Relaxed structures from a DFT study of these cases:
- Cl in place of one Co atom 0.7 Å below the Si-terminated CoSi2(111) surface
- Cl in place of one Co atom 3.8 Å below the Si-terminated CoSi2(111) surface

They can include metastable forms, forms that only their symmetry keeps from distorting, and reference structures, such as a clean host or a free molecule. Many lattices were held, and may come from another functional. Learned potentials proposed many of the starting structures, and made any amorphous part.

A slab (1 Cl, 15 Co and 32 Si atoms), relaxed in rev-vdW-DF2 with the first 12 atoms held:
48
Lattice="7.5604 0 0 -3.7802 6.5475 0 0 0 24.3" pbc="T T F"
Si 0 2.183 5.5
Si 3.78 2.183 5.5
Si -1.89 5.456 5.5
Si 1.89 5.456 5.5
Co 1.89 1.091 6.272
Co 5.67 1.091 6.272
Co 0 4.365 6.272
Co 3.78 4.365 6.272
Si 0 0 7.043
Si 3.78 0 7.043
Si -1.89 3.274 7.043
Si 1.89 3.274 7.043
Si 5.67 1.091 8.547
Si 1.89 1.094 8.553
Si 0.002 4.364 8.553
Si 3.778 4.364 8.553
Co 0.001 0 9.367
Co 3.779 0 9.367
Co -1.89 3.275 9.367
Co 1.89 3.274 9.41
Si -1.89 5.456 10.147
Si -0.003 2.181 10.177
Si 3.783 2.181 10.177
Si 1.89 5.46 10.177
Si -1.89 3.293 11.65
Si -3.764 6.538 11.65
Si -0.017 6.538 11.65
Si 1.89 3.274 11.717
Co -0.024 2.169 12.535
Co 3.804 2.169 12.536
Co -1.89 5.456 12.49
Co 1.89 5.484 12.535
Si 5.67 1.091 13.039
Si 1.89 1.085 13.268
Si -0.005 4.368 13.268
Si 3.785 4.368 13.268
Si -1.89 5.456 14.736
Si 0.11 2.246 14.783
Si 3.671 2.246 14.784
Si 1.89 5.33 14.783
Co 1.89 1.133 15.601
Co 0.036 4.344 15.601
Co 3.744 4.344 15.601
Cl 5.67 1.091 15.94
Si 1.89 3.274 16.273
Si -1.89 4.025 16.794
Si -3.13 6.172 16.795
Si -0.65 6.172 16.794

A slab (1 Cl, 15 Co and 32 Si atoms), relaxed in rev-vdW-DF2 with the first 12 atoms held:
48
Lattice="7.5604 0 0 -3.7802 6.5475 0 0 0 24.3" pbc="T T F"
Si 0 2.183 5.5
Si 3.78 2.183 5.5
Si -1.89 5.456 5.5
Si 1.89 5.456 5.5
Co 1.89 1.091 6.272
Co 5.67 1.091 6.272
Co 0 4.365 6.272
Co 3.78 4.365 6.272
Si 0 0 7.043
Si 3.78 0 7.043
Si -1.89 3.274 7.043
Si 1.89 3.274 7.043
Si 1.89 1.098 8.56
Si 5.672 1.09 8.554
Si 0.007 4.361 8.564
Si 3.775 4.362 8.56
Co 3.783 0.001 9.357
Co 7.559 0.001 9.359
Co -1.889 3.271 9.357
Co 1.889 3.274 9.412
Si 3.786 2.179 10.146
Si -1.889 5.456 10.096
Si -0.005 2.178 10.157
Si 1.892 5.463 10.158
Si -1.884 3.267 11.657
Si 1.891 3.273 11.723
Si -3.776 6.545 11.656
Si 0.009 6.546 11.657
Co -1.881 5.451 12.397
Co -0.026 2.166 12.496
Co 3.813 2.164 12.475
Co 1.892 5.487 12.497
Si 1.89 1.087 13.184
Si 5.673 1.09 13.225
Si 0.005 4.362 13.203
Si 3.783 4.367 13.184
Si -1.87 5.445 14.71
Si -0.043 2.145 14.808
Si 3.841 2.147 14.793
Si 1.9 5.512 14.808
Co 1.897 1.087 15.477
Co 0.032 4.346 15.513
Co 3.788 4.361 15.477
Si 1.917 3.258 16.12
Si -1.891 3.4 16.194
Si -3.748 6.529 16.184
Si -0.11 6.485 16.194
Cl 6.814 0.434 18.087

A slab (1 Cl, 15 Co and 32 Si atoms), relaxed in rev-vdW-DF2 with the first 12 atoms held:
48
Lattice="7.5604 0 0 -3.7802 6.5475 0 0 0 24.3" pbc="T T F"
Si 0 2.183 5.5
Si 3.78 2.183 5.5
Si -1.89 5.456 5.5
Si 1.89 5.456 5.5
Co 1.89 1.091 6.272
Co 5.67 1.091 6.272
Co 0 4.365 6.272
Co 3.78 4.365 6.272
Si 0 0 7.043
Si 3.78 0 7.043
Si -1.89 3.274 7.043
Si 1.89 3.274 7.043
Si 5.67 1.11 8.533
Si -0.016 4.356 8.533
Si 3.796 4.356 8.533
Si 1.89 1.091 8.563
Co -1.89 3.274 9.387
Co 1.89 3.284 9.428
Co 0.009 6.542 9.428
Co 3.771 6.542 9.428
Si 1.89 5.456 9.892
Si -0.032 2.201 10.157
Si 3.812 2.201 10.158
Si -1.89 5.42 10.157
Si 0.241 0.139 11.645
Si 3.54 0.139 11.645
Si 1.89 2.996 11.645
Si -1.89 3.273 11.661
Co 0.005 2.18 12.588
Co 3.775 2.18 12.588
Co -1.89 5.462 12.587
Cl 1.891 5.457 12.7
Si 1.89 1.091 13.504
Si 5.67 1.38 13.519
Si -0.25 4.221 13.519
Si 4.029 4.221 13.518
Si 0.03 2.165 15.011
Si 3.749 2.165 15.011
Si -1.891 5.492 15.011
Si 1.889 5.457 15.493
Co 5.67 1.102 15.735
Co -0.009 4.36 15.735
Co 3.788 4.36 15.734
Co 1.889 1.092 15.802
Si 0.043 0.026 16.487
Si 3.736 0.026 16.488
Si 1.89 3.224 16.487
Si -1.891 3.274 16.453
